Relaxed structures: Fm-3m MgO(100) on P4/ncc Sr3SiO5(101)

10 cells of MgO(100) on 1 of Sr3SiO5(101), with [01-3] along [010]; the film is strained by +4.3% and −3.2% in the plane and +0.0% along its normal. The learned potential PET-MAD placed the film on the substrate, for up to three pairs of terminations. DFT then relaxed up to 6 Å on each side of the interface, with the rest of the substrate held and the rest of the film rigid, and the same atoms of each slab alone.

The strained slab of Fm-3m MgO(100) alone (90 Mg and 90 O atoms), relaxed in r2SCAN+rVV10:
180
Lattice="6.9025 0 0 0 12.8065 0 0 0 30.24" pbc="T T F"
O 0.026 0.311 6.719
O 4.168 1.591 6.719
O 1.407 2.872 6.719
O 5.548 4.153 6.719
O 2.787 5.433 6.719
O 0.026 6.714 6.719
O 4.168 7.995 6.719
O 1.407 9.275 6.719
O 5.548 10.556 6.719
O 2.787 11.837 6.719
Mg 2.097 0.951 6.761
Mg 6.239 2.232 6.761
Mg 3.478 3.512 6.761
Mg 0.717 4.793 6.761
Mg 4.858 6.074 6.761
Mg 2.097 7.354 6.761
Mg 6.239 8.635 6.761
Mg 3.478 9.916 6.761
Mg 0.717 11.196 6.761
Mg 4.858 12.477 6.761
Mg 0.026 0.311 8.834
O 2.097 0.951 8.842
Mg 4.168 1.591 8.834
O 6.238 2.232 8.842
Mg 1.407 2.872 8.834
O 3.477 3.512 8.842
Mg 5.548 4.153 8.834
O 0.717 4.793 8.842
Mg 2.787 5.433 8.834
O 4.858 6.074 8.842
Mg 0.026 6.714 8.834
O 2.097 7.354 8.842
Mg 4.168 7.995 8.834
O 6.238 8.635 8.842
Mg 1.407 9.275 8.834
O 3.477 9.916 8.842
Mg 5.548 10.556 8.834
O 0.717 11.196 8.842
Mg 2.787 11.837 8.834
O 4.858 12.477 8.842
O 0.026 0.311 10.933
Mg 2.097 0.951 10.934
O 4.168 1.591 10.933
Mg 6.239 2.232 10.934
O 1.407 2.872 10.933
Mg 3.478 3.512 10.934
O 5.548 4.153 10.933
Mg 0.717 4.793 10.934
O 2.787 5.433 10.933
Mg 4.858 6.074 10.934
O 0.026 6.714 10.933
Mg 2.097 7.354 10.934
O 4.168 7.995 10.933
Mg 6.239 8.635 10.934
O 1.407 9.275 10.933
Mg 3.478 9.916 10.934
O 5.548 10.556 10.933
Mg 0.717 11.196 10.934
O 2.787 11.837 10.933
Mg 4.858 12.477 10.934
Mg 0.026 0.311 13.028
O 2.097 0.951 13.028
Mg 4.168 1.591 13.028
O 6.239 2.232 13.028
Mg 1.407 2.872 13.028
O 3.478 3.512 13.028
Mg 5.548 4.152 13.028
O 0.717 4.793 13.028
Mg 2.787 5.433 13.028
O 4.858 6.074 13.028
Mg 0.026 6.714 13.028
O 2.097 7.354 13.028
Mg 4.168 7.995 13.028
O 6.239 8.635 13.028
Mg 1.407 9.275 13.028
O 3.478 9.916 13.028
Mg 5.548 10.556 13.028
O 0.717 11.196 13.028
Mg 2.787 11.836 13.028
O 4.858 12.477 13.028
O 0.026 0.311 15.12
Mg 2.097 0.951 15.12
O 4.168 1.591 15.12
Mg 6.239 2.232 15.12
O 1.407 2.872 15.12
Mg 3.478 3.512 15.12
O 5.548 4.152 15.12
Mg 0.717 4.793 15.12
O 2.787 5.433 15.12
Mg 4.858 6.074 15.12
O 0.026 6.714 15.12
Mg 2.097 7.354 15.12
O 4.168 7.995 15.12
Mg 6.239 8.635 15.12
O 1.407 9.275 15.12
Mg 3.478 9.916 15.12
O 5.548 10.556 15.12
Mg 0.717 11.196 15.12
O 2.787 11.836 15.12
Mg 4.858 12.477 15.12
Mg 0.026 0.311 17.212
O 2.097 0.951 17.212
Mg 4.168 1.591 17.212
O 6.239 2.232 17.212
Mg 1.407 2.872 17.212
O 3.478 3.512 17.212
Mg 5.548 4.152 17.212
O 0.717 4.793 17.212
Mg 2.787 5.433 17.212
O 4.858 6.074 17.212
Mg 0.026 6.714 17.212
O 2.097 7.354 17.212
Mg 4.168 7.995 17.212
O 6.239 8.635 17.212
Mg 1.407 9.275 17.212
O 3.478 9.916 17.212
Mg 5.548 10.556 17.212
O 0.717 11.196 17.212
Mg 2.787 11.836 17.212
O 4.858 12.477 17.212
O 0.025 0.31 19.29
Mg 2.094 0.95 19.306
O 4.166 1.591 19.29
Mg 6.236 2.23 19.306
O 1.405 2.871 19.29
Mg 3.475 3.511 19.306
O 5.547 4.152 19.29
Mg 0.714 4.792 19.306
O 2.786 5.433 19.29
Mg 4.855 6.072 19.306
O 0.025 6.713 19.29
Mg 2.094 7.353 19.306
O 4.166 7.994 19.29
Mg 6.236 8.634 19.306
O 1.405 9.275 19.29
Mg 3.475 9.914 19.306
O 5.547 10.555 19.29
Mg 0.714 11.195 19.306
O 2.786 11.836 19.29
Mg 4.855 12.476 19.306
Mg 0.029 0.312 21.396
O 2.095 0.951 21.377
Mg 4.17 1.592 21.396
O 6.236 2.231 21.377
Mg 1.409 2.873 21.396
O 3.475 3.512 21.377
Mg 5.551 4.154 21.396
O 0.714 4.793 21.377
Mg 2.79 5.434 21.396
O 4.856 6.073 21.377
Mg 0.029 6.715 21.396
O 2.095 7.354 21.377
Mg 4.17 7.996 21.396
O 6.236 8.634 21.377
Mg 1.409 9.276 21.396
O 3.475 9.915 21.377
Mg 5.551 10.557 21.396
O 0.714 11.196 21.377
Mg 2.79 11.837 21.396
O 4.856 12.477 21.377
O 0.026 0.311 23.496
Mg 2.098 0.951 23.478
O 4.167 1.591 23.496
Mg 6.24 2.232 23.478
O 1.406 2.872 23.496
Mg 3.479 3.513 23.478
O 5.548 4.153 23.496
Mg 0.718 4.793 23.478
O 2.787 5.433 23.496
Mg 4.859 6.074 23.478
O 0.026 6.714 23.496
Mg 2.098 7.355 23.478
O 4.167 7.995 23.496
Mg 6.24 8.635 23.478
O 1.406 9.275 23.496
Mg 3.479 9.916 23.478
O 5.548 10.556 23.496
Mg 0.718 11.197 23.478
O 2.787 11.837 23.496
Mg 4.859 12.477 23.478

The interface (90 Mg, 160 O, 14 Si and 42 Sr atoms), relaxed in r2SCAN+rVV10:
306
Lattice="6.9025 0 0 0 12.8065 0 0 0 51.84" pbc="T T F"
O 3.534 3.871 6.735
O 4.79 8.494 6.975
O 1.488 1.2 7.106
Sr 1.462 4.569 7.261
O 2.409 6.963 7.566
Sr 4.686 11.008 7.608
O 5.939 0.323 7.726
Sr 3.76 1.854 7.804
Si 3.482 8.158 7.898
Si 0.165 1.524 7.97
O 6.424 3.02 7.951
Sr 4.738 5.146 8.142
O 2.616 9.567 8.104
Sr 0.108 8.036 8.165
Sr 1.379 11.719 8.375
O 6.867 5.875 9.207
O 3.454 12.253 9.212
O 4.155 7.676 9.331
O 0.629 1.247 9.54
O 2.54 3.96 9.46
O 5.985 10.261 9.527
Sr 5.593 0.062 10.446
Sr 2.205 6.45 10.393
O 4.439 2.294 10.525
O 0.827 8.516 10.531
Sr 0.039 3.459 10.659
Si 3.406 3.544 10.777
Si 0.044 9.915 10.823
Sr 3.406 9.89 10.758
O 1.066 11.172 10.908
Sr 2.171 0.564 11.238
O 4.243 4.891 11.18
Sr 5.581 6.952 11.185
O 2.375 3.058 11.95
O 3.451 7.875 12.104
O 6.178 9.651 12.245
O 4.176 12.027 12.267
O 0 0.997 12.408
O 1.076 5.813 12.563
Sr 4.731 1.924 13.334
O 6.178 3.948 13.34
Sr 1.28 8.327 13.334
O 2.375 10.541 13.636
Si 0 5.366 13.71
Sr 3.451 5.429 13.669
Si 3.451 11.769 13.71
O 5.826 6.595 13.784
Sr 0 11.706 13.751
O 2.726 0.381 14.08
Sr 1.28 2.405 14.086
Sr 4.731 8.808 14.086
O 4.527 11.322 14.857
O 3.451 3.332 15.012
O 0.725 5.108 15.153
O 2.726 7.484 15.174
O 0 9.26 15.315
O 5.826 1.27 15.47
Sr 5.623 3.784 16.241
Sr 2.172 10.187 16.241
O 0.725 12.211 16.247
O 4.527 5.997 16.543
Si 0 0.823 16.617
Sr 3.451 0.886 16.576
Si 3.451 7.226 16.617
O 1.076 2.051 16.691
Sr 0 7.163 16.657
Sr 2.172 4.265 16.993
O 4.176 8.644 16.987
Sr 5.623 10.668 16.993
O 2.375 6.779 17.764
O 3.451 11.595 17.919
O 6.178 0.565 18.06
O 4.176 2.941 18.081
O 0 4.717 18.222
O 1.076 9.534 18.377
Sr 4.731 5.644 19.148
Sr 1.28 12.048 19.148
O 6.178 7.668 19.154
O 2.375 1.454 19.45
Si 3.451 2.683 19.524
Si 0 9.086 19.524
Sr 3.451 9.15 19.483
Sr 0 2.62 19.565
O 5.826 10.315 19.598
O 2.726 4.101 19.894
Sr 1.28 6.125 19.9
Sr 4.731 12.528 19.9
O 4.527 2.236 20.671
O 3.451 7.052 20.826
O 0.013 0.224 21.02
O 0.725 8.828 20.967
O 2.726 11.204 20.988
O 5.994 4.932 21.072
Sr 5.646 7.488 21.987
Sr 2.149 1.045 22.051
O 0.909 3.19 22.156
O 4.515 9.66 22.35
Si 6.887 4.526 22.374
Sr 3.46 4.592 22.443
Si 3.501 10.931 22.42
Sr 6.838 11.005 22.485
O 0.918 5.852 22.626
O 4.338 12.299 22.705
Sr 5.638 1.623 22.762
Sr 2.165 8.003 22.79
O 5.858 4.161 23.573
O 2.523 10.582 23.704
O 0.563 0.387 23.838
O 4.2 6.872 23.777
O 3.493 2.055 24.009
O 6.871 8.579 24.113
O 2.718 4.95 24.838
Sr 4.811 9.189 24.925
Sr 1.35 2.773 25.004
Sr 3.729 0.031 25.244
Si 3.504 6.334 25.175
O 6.116 11.331 25.197
Sr 0.18 6.175 25.267
Si 0.061 12.745 25.339
O 2.506 7.594 25.552
Sr 4.845 3.512 25.735
Sr 1.285 9.78 25.724
O 5.978 1.143 25.861
O 0.116 4.131 26.238
O 4.706 6.051 26.216
O 1.448 12.558 26.165
O 3.767 0.826 28.11
Mg 5.907 1.485 28.129
Mg 0.383 4.122 28.146
Mg 1.687 0.184 28.164
Mg 4.472 5.449 28.235
O 0.992 8.639 28.199
O 5.151 9.819 28.229
O 1.069 2.132 28.292
O 5.044 3.406 28.256
O 2.443 4.748 28.334
O 2.431 11.042 28.313
Mg 3.048 2.792 28.444
O 6.618 6.095 28.372
Mg 1.752 6.667 28.393
Mg 5.81 7.904 28.441
Mg 4.497 11.752 28.425
O 6.498 12.352 28.405
O 3.762 7.345 28.487
Mg 3.112 9.184 28.485
Mg 0.272 10.506 28.511
O 1.724 0.227 30.42
Mg 3.785 0.882 30.433
O 5.829 1.518 30.409
Mg 0.995 2.152 30.378
O 3.089 2.78 30.447
Mg 5.184 3.445 30.365
O 0.332 4.073 30.411
Mg 2.402 4.722 30.418
O 4.493 5.361 30.444
Mg 6.549 5.981 30.426
Mg 6.556 12.446 30.45
O 1.711 6.667 30.471
Mg 3.778 7.26 30.497
O 5.869 7.955 30.481
Mg 1.01 8.556 30.507
O 3.081 9.22 30.503
Mg 5.147 9.842 30.523
O 0.316 10.473 30.49
Mg 2.4 11.143 30.466
O 4.455 11.753 30.453
Mg 1.713 0.254 32.538
O 3.78 0.878 32.54
Mg 5.85 1.534 32.531
O 1.014 2.156 32.53
Mg 3.092 2.802 32.53
O 5.163 3.437 32.537
Mg 0.327 4.072 32.522
O 2.402 4.72 32.535
Mg 4.48 5.346 32.535
O 6.548 6.001 32.545
O 6.536 12.411 32.541
Mg 1.704 6.629 32.556
O 3.787 7.283 32.559
Mg 5.853 7.913 32.566
O 1.02 8.567 32.567
Mg 3.082 9.205 32.573
O 5.157 9.85 32.566
Mg 0.331 10.495 32.569
O 2.395 11.132 32.555
Mg 4.469 11.778 32.56
O 1.71 0.24 34.643
Mg 3.78 0.88 34.643
O 5.851 1.521 34.643
Mg 1.019 2.161 34.643
O 3.09 2.802 34.643
Mg 5.161 3.442 34.643
O 0.329 4.082 34.643
Mg 2.4 4.723 34.643
O 4.471 5.363 34.643
Mg 6.541 6.003 34.643
O 1.71 6.644 34.643
Mg 3.78 7.284 34.643
O 5.851 7.924 34.643
Mg 1.019 8.564 34.643
O 3.09 9.205 34.643
Mg 5.161 9.845 34.643
O 0.329 10.485 34.643
Mg 2.4 11.126 34.643
O 4.471 11.766 34.643
Mg 6.541 12.406 34.643
Mg 1.71 0.24 36.735
O 3.78 0.88 36.735
Mg 5.851 1.521 36.735
O 1.019 2.161 36.735
Mg 3.09 2.802 36.735
O 5.161 3.442 36.735
Mg 0.329 4.082 36.735
O 2.4 4.723 36.735
Mg 4.471 5.363 36.735
O 6.541 6.003 36.735
Mg 1.71 6.644 36.735
O 3.78 7.284 36.735
Mg 5.851 7.924 36.735
O 1.019 8.564 36.735
Mg 3.09 9.205 36.735
O 5.161 9.845 36.735
Mg 0.329 10.485 36.735
O 2.4 11.126 36.735
Mg 4.471 11.766 36.735
O 6.541 12.406 36.735
O 1.71 0.24 38.827
Mg 3.78 0.88 38.827
O 5.851 1.521 38.827
Mg 1.019 2.161 38.827
O 3.09 2.802 38.827
Mg 5.161 3.442 38.827
O 0.329 4.082 38.827
Mg 2.4 4.723 38.827
O 4.471 5.363 38.827
Mg 6.541 6.003 38.827
O 1.71 6.644 38.827
Mg 3.78 7.284 38.827
O 5.851 7.924 38.827
Mg 1.019 8.564 38.827
O 3.09 9.205 38.827
Mg 5.161 9.845 38.827
O 0.329 10.485 38.827
Mg 2.4 11.126 38.827
O 4.471 11.766 38.827
Mg 6.541 12.406 38.827
Mg 1.707 0.239 40.92
O 3.779 0.88 40.904
Mg 5.848 1.52 40.92
O 1.018 2.161 40.904
Mg 3.087 2.8 40.92
O 5.159 3.441 40.904
Mg 0.326 4.081 40.92
O 2.398 4.722 40.904
Mg 4.468 5.362 40.92
O 6.54 6.003 40.904
Mg 1.707 6.642 40.92
O 3.779 7.283 40.904
Mg 5.848 7.923 40.92
O 1.018 8.564 40.904
Mg 3.087 9.204 40.92
O 5.159 9.845 40.904
Mg 0.326 10.484 40.92
O 2.398 11.125 40.904
Mg 4.468 11.765 40.92
O 6.54 12.406 40.904
O 1.707 0.24 42.992
Mg 3.783 0.882 43.01
O 5.848 1.521 42.992
Mg 1.022 2.162 43.01
O 3.087 2.801 42.992
Mg 5.163 3.443 43.01
O 0.326 4.082 42.992
Mg 2.402 4.723 43.01
O 4.468 5.362 42.992
Mg 6.544 6.004 43.01
O 1.707 6.643 42.992
Mg 3.783 7.285 43.01
O 5.848 7.924 42.992
Mg 1.022 8.565 43.01
O 3.087 9.204 42.992
Mg 5.163 9.846 43.01
O 0.326 10.485 42.992
Mg 2.402 11.127 43.01
O 4.468 11.766 42.992
Mg 6.544 12.407 43.01
Mg 1.711 0.241 45.093
O 3.78 0.881 45.11
Mg 5.852 1.521 45.093
O 1.019 2.161 45.11
Mg 3.091 2.802 45.093
O 5.16 3.442 45.11
Mg 0.33 4.083 45.093
O 2.399 4.723 45.11
Mg 4.472 5.363 45.093
O 6.541 6.003 45.11
Mg 1.711 6.644 45.093
O 3.78 7.284 45.11
Mg 5.852 7.925 45.093
O 1.019 8.565 45.11
Mg 3.091 9.205 45.093
O 5.16 9.845 45.11
Mg 0.33 10.486 45.093
O 2.399 11.126 45.11
Mg 4.472 11.767 45.093
O 6.541 12.407 45.11
